Relaxed structures: amorphous Si42Al30La28 oxynitride with 35% N

A learned potential made each cell by melting and quenching, and DFT then relaxed it at 0 K.

A cell of the glass, with its volume free (Al12La11N21O39Si18), relaxed in r2SCAN+rVV10:
101
Lattice="10.9232 0 0 0 10.9232 0 0 0 10.9232" pbc="T T T"
Si 8.795 0.652 0.138
Al 4.276 2.875 0.185
O 3.726 1.16 0.363
O 9.078 8.187 0.402
Al 6.605 9.31 0.429
O 2.462 5.932 0.595
O 7.043 5.83 0.663
O 0.629 8.137 0.813
O 4.834 9.553 0.751
O 9.624 5.426 0.943
Si 10.308 9.143 0.976
La 7.621 3.548 1.205
N 2.096 10.424 1.257
N 9.13 1.612 1.44
Al 8.331 6.883 1.352
N 4.15 3.967 1.719
Al 3.871 10.737 1.71
O 1.34 3.782 1.76
Si 2.581 4.837 1.799
La 5.176 6.59 1.913
N 6.999 8.225 1.925
La 0.801 1.507 2.019
La 1.877 8.29 2.555
N 10.041 9.597 2.595
O 9.279 6.974 2.858
O 5.828 2.164 3.005
Si 5.043 3.608 3.184
La 10.527 5.003 3.17
N 2.559 5.868 3.174
O 6.521 10.512 3.283
O 8.61 3.428 3.431
N 6.287 4.777 3.367
N 3.739 0.191 3.51
Si 6.665 8.86 3.474
La 8.744 0.703 3.632
Si 9.469 8.371 3.659
Al 5.426 0.759 4.009
O 10.838 1.434 3.972
N 5.21 8.154 4.046
O 3.987 3.496 4.434
Si 7.571 4.287 4.395
Al 2.597 4.651 4.527
O 1.021 3.925 4.551
O 10.806 7.904 4.613
N 8.062 8.718 4.563
O 1.799 9.566 4.834
O 8.649 5.34 5.033
Si 2.944 10.828 4.997
O 6.985 3.334 5.601
Si 4.729 8.465 5.627
O 2.463 1.257 5.731
Si 0.545 8.944 5.701
O 10.45 10.202 5.718
N 5.939 0.954 5.856
La 0.273 2.465 6.046
N 3.968 9.989 6.071
N 8.797 1.299 6.15
O 2.808 4.85 6.233
O 3.777 7.294 6.265
Al 7.669 8.286 6.354
Si 7.248 1.957 6.479
Al 9.262 5.521 6.697
O 0.096 5.841 6.709
N 5.979 8.869 6.776
Si 5.422 10.535 6.822
Si 9.457 10.866 6.821
La 3.992 2.828 6.968
Si 3.481 5.977 7.151
O 0.709 8.279 7.188
O 9.417 3.834 7.284
O 8.42 9.732 7.264
N 8.202 6.863 7.433
O 4.805 5.218 7.702
O 1.804 2.712 7.84
Si 0.768 6.7 7.89
O 10.611 0.173 8.02
N 7.042 2.289 8.134
O 5.296 0.14 8.397
N 2.387 6.413 8.406
Al 8.652 3.045 8.621
La 6.607 5.814 9.147
La 9.024 8.456 9.086
La 4.345 8.673 9.146
O 10.669 6.59 9.207
Si 1.696 3.02 9.432
O 2.718 10.148 9.449
Al 6.361 1.18 9.472
Si 10.769 0.668 9.565
O 9.412 1.672 9.646
O 0.448 3.972 9.789
O 8.569 4.367 9.772
N 3.209 3.67 9.851
Al 3.11 5.557 9.934
O 6.686 8.257 9.864
N 1.268 1.419 10.121
Al 10.173 5.134 10.218
O 4.595 6.503 10.181
O 5.927 2.553 10.596
N 7.325 10.917 10.595
Si 2.419 0.201 10.664
N 10.176 10.467 10.725

A cell of the glass, with its volume free (Al13La12N21O40Si17), relaxed in r2SCAN+rVV10:
103
Lattice="11.1699 0 0 0 11.1699 0 0 0 11.1699" pbc="T T T"
Si 0.315 1.368 0.2
Si 6.599 3.914 0.347
N 7.423 2.431 0.41
La 3.264 2.895 0.491
O 1.71 6.017 0.601
N 6 7.928 0.608
O 9.998 1.616 0.824
O 5.221 10.782 0.784
Si 8.964 2.879 0.959
La 8.374 7.076 1.045
La 1.262 8.585 1.14
Si 5.998 9.414 1.371
O 1.263 1.167 1.516
O 7.605 9.882 1.572
O 3.681 4.938 1.839
O 6.425 4.573 1.886
O 10.266 7.829 1.949
Si 2.41 5.859 2.172
O 2.978 7.414 2.439
O 4.36 2.363 2.508
N 10.863 10.377 2.547
Al 8.983 10.529 2.469
N 8.827 3.485 2.593
La 6.007 0.806 2.834
La 5.29 6.698 2.804
O 5.282 9.203 2.83
Si 0.675 0.545 2.981
O 8.369 0.775 3.192
Si 7.375 4.18 3.251
Al 10.54 8.775 3.381
N 1.54 5.401 3.55
O 10.912 1.733 3.666
N 2.039 0.288 3.889
Al 9.184 2.154 3.88
O 7.57 5.687 3.869
O 8.905 9.156 3.9
Al 4.55 3.33 3.995
O 0.743 7.968 4.009
N 6.441 3.095 4.27
O 4.503 5.037 4.435
La 3.179 9.173 4.383
Si 0.795 6.465 4.623
N 4.514 0.106 4.822
O 6.859 10.394 4.78
La 0.889 3.407 4.931
Si 3.098 1.008 4.967
O 10.611 5.71 5.102
N 3.278 2.679 5.177
N 4.59 7.516 5.3
Si 8.177 9.617 5.296
N 8.878 2.5 5.686
Si 4.617 5.905 5.783
O 0.912 9.744 5.759
Si 5.746 10.934 5.904
Al 7.005 2.649 6.03
O 7.718 8.215 6.134
O 1.436 6.924 6.178
La 8.686 5.864 6.285
N 9.082 10.442 6.403
O 6.141 5.918 6.501
O 2.526 0.619 6.571
O 6.377 1.071 6.631
Al 5.903 7.862 6.593
Al 9.379 1.036 6.746
Si 1.109 10.979 6.85
O 0.03 1.049 6.914
O 3.634 5.379 7.016
Al 0.62 8.469 7.023
N 5.544 9.702 7.001
N 1.284 3.871 7.195
Al 1.84 5.61 7.442
O 6.234 3.333 7.596
La 3.332 2.733 7.682
N 10.166 7.867 7.683
Al 8.913 9.19 7.714
N 1.213 9.911 8.149
O 8.886 1.57 8.383
O 9.077 4.743 8.433
Si 6.147 9.334 8.51
N 5.993 7.631 8.572
La 10.771 3.017 8.689
O 7.669 9.844 8.836
La 5.526 5.237 8.858
N 1.284 6.429 9.001
La 6.811 1.555 9.264
Al 10.838 7.31 9.35
O 2.991 4.476 9.734
O 5.066 9.71 9.692
O 4.128 1.266 9.785
Si 1.101 10.084 9.808
Si 8.877 5.144 10.025
O 0.137 0.207 10.246
Si 2.387 5.937 10.19
Al 5.087 7.932 10.228
O 3.738 6.865 10.253
O 0.172 8.776 10.283
N 9.595 6.589 10.412
O 1.011 2.593 10.577
N 7.292 5.167 10.602
Al 4.019 10.858 10.564
O 5.258 3.581 10.682
O 9.611 3.887 10.917
N 2.427 10.07 10.851

A cell of the glass, with its volume free (Al12La11N21O37Si17), relaxed in r2SCAN+rVV10:
98
Lattice="10.8806 0 0 0 10.8806 0 0 0 10.8806" pbc="T T T"
O 10.559 6.039 0
La 2.135 1.116 0.297
O 7.215 2.135 0.331
O 4.282 5.808 0.525
Si 10.783 7.551 0.539
O 3.089 9.592 0.696
La 7.664 8.922 0.818
O 1.502 7.51 1.121
N 3.33 3.146 1.171
O 7.604 6.241 1.174
O 5.454 8.486 1.196
Al 4.839 10.271 1.21
O 9.279 10.67 1.277
Si 2.322 8.766 1.89
O 6.47 10.783 1.857
O 3.866 0.743 2.041
Al 7.022 1.586 2.021
La 1.259 4.88 1.973
N 9.82 7.572 2.058
O 0.297 1.24 2.416
Si 4.184 2.36 2.431
Si 8.696 6.271 2.379
O 5.759 2.686 2.534
O 1.077 9.653 2.458
Si 9.675 0.645 2.618
La 4.905 6.508 2.612
O 9.241 4.779 2.774
N 8.517 1.804 3.081
O 2.93 5.481 3.201
N 3.352 8.372 3.161
Al 10.702 8.715 3.286
O 9.579 10.109 3.647
O 7.743 6.732 3.664
O 0.889 3.514 3.848
O 3.499 2.499 3.903
Al 8.687 3.457 3.895
La 1.692 1.044 4.26
N 0.857 7.908 4.608
O 5.283 5.446 4.653
Si 2.551 8.303 4.667
O 7.336 3.939 5.031
O 7.883 8.809 5.119
Si 8.146 7.21 5.178
La 3.229 4.505 5.322
O 9.659 3.348 5.388
Si 0.349 3.721 5.367
O 2.772 9.859 5.362
Al 8.984 10.215 5.415
O 10.415 0.463 5.532
O 9.634 6.812 5.543
Si 6.361 5.041 5.767
Si 0.366 6.805 5.856
N 3.313 7.362 5.86
N 0.839 5.188 6.011
La 5.57 9.063 5.985
O 1.218 2.579 6.15
N 7.091 6.526 6.317
O 7.669 0.155 6.405
La 7.91 2.48 6.981
O 3.53 2.71 7.029
Si 10.717 0.134 7.103
Al 2.729 10.039 7.148
N 5.704 4.326 7.167
N 9.727 9.618 7.303
Si 2.653 7.271 7.427
O 4.4 10.594 7.421
N 0.844 7.336 7.482
N 1.42 0.254 7.553
Al 2.083 1.981 7.685
O 9.88 1.364 7.857
N 6.674 8.711 7.933
Si 7.31 7.126 8.006
Al 7.971 10.038 7.965
Al 4.86 2.908 8.117
N 3.53 6.128 8.295
O 2.94 8.688 8.256
O 8.907 7.073 8.415
Al 10.295 8.238 8.406
N 6.044 1.559 8.486
Si 5.014 5.322 8.483
Si 4.73 0.48 8.855
O 1.006 2.793 8.864
La 0.503 5.153 8.865
O 3.33 1.336 9.144
N 9.251 3.555 9.149
N 6.324 6.255 9.091
Si 10.334 2.281 9.152
N 4.743 4.008 9.589
N 8.165 10.574 9.696
La 4.526 7.975 9.927
Al 6.821 0.855 10.077
O 10.69 1.164 10.32
N 10.456 8.773 10.26
N 5.248 10.605 10.268
La 7.443 4.409 10.487
O 2.068 4.703 10.513
Al 9.798 10.53 10.474
Si 3.642 4.371 10.86

A cell of the glass, with its volume free (Al13La12N21O40Si17), relaxed in r2SCAN+rVV10:
103
Lattice="11.1459 0 0 0 11.1459 0 0 0 11.1459" pbc="T T T"
Si 1.822 8.04 0.044
Si 9.777 7.066 0.094
N 10.739 2.858 0.33
O 1.407 5.173 0.275
N 9.7 10.322 0.381
Si 5.751 5.039 0.462
O 4.165 5.366 0.462
O 6.703 9.799 0.453
Si 0.931 1.905 0.9
O 5.865 3.502 1.107
O 6.547 6.204 1.214
O 8.28 3.824 1.366
O 4.572 9.549 1.453
Si 9.648 2.998 1.606
N 2.33 7.74 1.598
O 2.067 2.678 1.813
N 9.783 7.173 1.772
Al 9.76 0.065 1.948
O 0.319 0.75 1.902
Al 7.024 2.436 2.03
Si 6.078 10.193 1.988
O 8.857 1.632 2.077
N 6.206 0.704 2.197
La 2.108 10.108 2.351
La 0.945 6.147 2.576
O 10.457 3.703 2.844
La 8.051 5.807 2.905
O 3.996 3.878 3.013
La 4.4 7.526 3.07
Al 9.872 8.461 3.055
O 6.442 9.113 3.15
Si 2.868 2.71 3.242
N 9.472 10.256 3.469
N 3.625 1.273 3.716
O 0.414 8.728 3.658
Al 5.48 1.29 3.772
N 6.446 2.96 3.878
O 5.841 5.699 3.88
Si 5.22 4.189 4.13
O 3.47 9.512 4.119
O 2.647 6.069 4.235
O 8.836 7.562 4.253
N 1.699 3.436 4.405
Si 11.041 3.745 4.396
O 10.787 5.332 4.65
Al 10.983 10.221 4.616
N 1.251 0.17 4.935
Al 3.074 11.071 4.901
O 6.272 0.326 5.112
La 7.84 9.333 5.126
Si 2.734 4.767 5.235
N 10.445 2.669 5.526
Al 1.017 1.873 5.59
N 4.31 4.243 5.582
La 7.975 2.358 5.965
O 10.031 10.048 6.113
N 3.947 0.204 6.484
Si 5.577 11.107 6.568
O 1.942 5.068 6.656
O 5.966 9.536 6.889
La 10.702 5.762 6.976
O 0.317 7.99 7.085
N 1.884 2.205 7.182
O 7.235 3.909 7.298
O 4.187 7.575 7.278
O 6.552 0.871 7.516
O 8.905 8.301 7.498
Si 10.325 9.151 7.458
Si 3.161 1.167 7.67
La 5.231 5.126 7.686
Al 1.886 3.882 8.019
Si 5.459 8.332 7.971
La 2.336 8.824 7.955
N 6.598 7.182 8.228
O 8.792 1.697 8.393
O 4.251 2.087 8.439
O 8.901 5.874 8.39
N 2.39 11.093 8.574
La 0.063 1.346 8.732
Si 8.197 7.319 8.668
N 10.855 10.042 8.73
N 0.213 4.071 8.754
Si 7.446 0.885 8.922
O 3.157 4.491 9.146
O 4.843 9.091 9.296
O 7.665 10.498 9.279
La 8.259 3.9 9.53
O 6.787 1.84 10.041
O 6.115 4.712 10.027
O 2.567 7.237 9.964
N 8.659 7.887 10.23
Si 2.489 11.127 10.231
Al 0.105 4.431 10.529
Al 2.848 5.562 10.515
Al 10.985 9.642 10.468
La 4.45 2.478 10.612
O 4.069 0.1 10.732
N 1.735 1.406 10.682
Al 8.242 9.646 10.696
O 0.145 7.811 10.796
O 9.86 5.478 10.852
N 1.731 9.729 10.88
Al 5.052 9.795 10.855

A cell of the glass, with its volume free (Al12La11N21O39Si18), relaxed in r2SCAN+rVV10:
101
Lattice="10.8741 0 0 0 10.8741 0 0 0 10.8741" pbc="T T T"
La 0.311 5.413 0
La 0.446 1.148 0.076
O 4.511 2.739 0.17
N 5.082 7.5 0.439
O 1.783 3.358 0.535
Si 3.307 4.002 0.552
Si 6.731 7.107 0.62
O 7.383 8.633 0.648
Si 6.142 2.381 0.763
Si 7.728 4.914 1.069
Si 4.393 8.954 1.138
O 9.172 4.165 1.19
O 2.861 8.505 1.392
N 6.207 1.05 1.804
N 6.564 3.785 1.77
O 0.516 6.763 1.896
N 7.74 6.42 2.019
O 1.681 0.762 2.124
O 10.044 0.665 2.169
N 3.717 4.206 2.182
La 9.32 8.438 2.156
Al 1.596 8.068 2.39
La 3.707 1.605 2.619
N 5.19 9.242 2.639
O 0.574 9.425 2.768
La 8.62 2.316 2.914
Si 5.259 4.408 2.86
Si 6.196 10.635 2.959
Si 0.47 0.151 3.063
O 7.749 10.192 3.39
N 5.57 5.92 3.523
La 1.892 5.096 3.667
Si 7.264 6.258 3.701
O 2.318 7.491 3.864
Al 5.286 7.765 3.929
O 5.246 3.257 4.036
N 10.625 3.392 4.179
N 5.421 0.524 4.318
O 2.353 2.687 4.301
N 8.22 5.055 4.517
N 7.055 7.716 4.559
O 9.776 8.494 4.602
N 0.42 0.638 4.667
Al 8.152 9.136 4.81
Si 0.817 2.255 4.907
O 7.802 1.841 5.111
Si 9.809 4.571 5.069
Al 5.928 2.2 5.227
O 10.865 5.834 5.164
Al 2.756 8.499 5.21
O 3.021 10.273 5.338
O 4.395 7.971 5.47
Si 4.463 0.124 5.643
O 2.876 4.905 5.73
Al 10.643 7.516 5.746
Al 3.09 3.158 5.994
O 4.245 1.744 6.115
Al 7.507 4.808 6.208
O 1.378 8.175 6.303
O 7.911 9.684 6.38
N 1.335 2.409 6.547
Si 8.065 2.456 6.622
N 9.218 3.84 6.621
N 6.544 3.317 6.707
O 5.299 10.417 6.879
O 9.691 7.07 7.092
La 1.177 10.78 7.072
La 6.087 8.173 7.242
O 7.368 5.984 7.48
N 8.383 1.372 7.846
La 2.386 6.179 7.759
Al 8.497 10.423 7.776
O 3.306 3.47 7.902
Si 1.779 2.898 8.107
O 10.143 9.811 8.22
Al 9.97 3.939 8.32
Si 8.724 6.611 8.267
O 3.155 10.183 8.308
O 0.847 4.202 8.523
N 4.734 6.544 8.472
La 5.655 4.441 8.912
O 7.108 10.082 8.942
La 5.158 0.589 8.997
O 1.641 1.582 9.003
O 8.18 7.892 9.042
O 9.358 5.367 9.101
O 0.579 7.094 9.291
Al 0.029 8.732 9.497
Si 8.401 1.717 9.557
O 9.727 2.731 9.603
O 2.986 7.93 9.671
Si 2.908 9.558 9.8
O 1.308 9.874 10.043
N 6.925 2.329 10.124
Si 4.129 6.792 10.069
Al 8.231 9.386 10.18
O 8.913 0.373 10.349
N 3.314 5.316 10.381
N 7.014 5.677 10.591
N 4.152 10.184 10.795
O 9.838 8.876 10.856

A cell of the glass, with its volume free (Al12La12N20O38Si16), relaxed in r2SCAN+rVV10:
98
Lattice="10.8586 0 0 0 10.8586 0 0 0 10.8586" pbc="T T T"
O 9.452 4.431 0.206
La 1.116 10.753 0.176
La 3.872 3.512 0.488
O 3.051 1.018 0.603
O 1.304 3.545 0.587
Si 9.792 8.79 0.639
Si 4.471 0.208 0.674
La 4.135 7.164 0.708
O 5.515 1.329 1.14
N 8.645 1.842 1.071
O 9.04 7.437 1.082
N 9.023 10.228 1.054
O 6.501 6.005 1.243
Si 9.013 3.414 1.415
O 4.435 9.76 1.633
O 0.273 8.813 1.7
O 0.336 1.065 2.063
Al 0.957 2.718 2.128
La 7.043 8.256 2.088
O 3.517 5.64 2.152
La 10.825 6.245 2.212
Al 9.486 0.676 2.394
O 5.358 3.755 2.371
O 7.822 3.995 2.363
O 10.295 3.615 2.486
Si 6.472 4.922 2.455
La 6.241 1.741 3.274
O 4.316 7.843 3.395
Al 0.611 9.409 3.41
Al 4.165 9.666 3.407
N 2.125 2.708 3.52
O 6.218 9.846 3.567
O 8.992 5.862 3.693
Al 4.282 6.082 3.743
N 2.26 10.09 3.735
O 8.71 1.64 3.784
N 6.271 5.82 3.904
N 1.084 5.257 4.072
Al 2.599 1.031 4.165
N 9.999 10.333 4.199
N 4.45 0.563 4.312
N 0.194 7.881 4.394
Si 2.2 4.051 4.576
Si 7.725 6.415 4.602
N 7.9 8.118 4.583
La 9.833 3.943 4.856
O 3.637 4.804 4.881
Si 6.838 9.413 5.036
Si 9.04 0.6 5.06
Si 0.9 6.56 5.168
Al 9.568 8.7 5.178
N 7.643 10.758 5.692
O 2.34 7.092 5.785
Si 4.378 1.202 5.904
O 5.418 2.498 5.923
O 5.61 8.722 5.883
N 2.654 1.135 6.103
O 1.447 3.58 6.061
O 8.184 5.769 6.073
O 9.582 1.718 6.194
La 2.274 9.601 6.191
N 10.794 5.777 6.415
N 9.426 8.155 6.987
Si 9.355 6.451 7.107
O 4.945 0.466 7.298
Al 1.093 4.722 7.391
Si 5.495 8.096 7.408
O 0.169 10.173 7.36
La 4.767 4.301 7.494
Al 2.632 7.012 7.533
La 7.263 1.519 7.638
O 5.886 6.536 7.612
La 0.722 1.57 7.686
O 2.627 5.345 7.932
N 3.867 8.308 7.868
Si 10.562 8.774 8.089
N 1.122 7.778 8.194
O 6.49 9.078 8.24
O 6.811 3.649 8.425
O 9.129 5.948 8.599
Al 3.995 0.896 8.734
O 0.411 3.791 8.696
O 2.447 10.828 8.762
O 3.886 2.583 9.002
Al 3.325 9.316 9.277
N 7.487 0.221 9.684
La 7.164 5.63 9.687
Si 6.405 9.789 9.701
O 10.15 0.948 9.805
Si 1.048 7.66 9.894
N 10.464 8.722 9.911
N 4.76 10.444 9.919
O 4.72 5.27 10.138
Al 0.237 4.451 10.308
O 0.784 6.168 10.569
N 2.37 8.47 10.571
Si 8.761 0.648 10.698
O 6.443 8.509 10.728
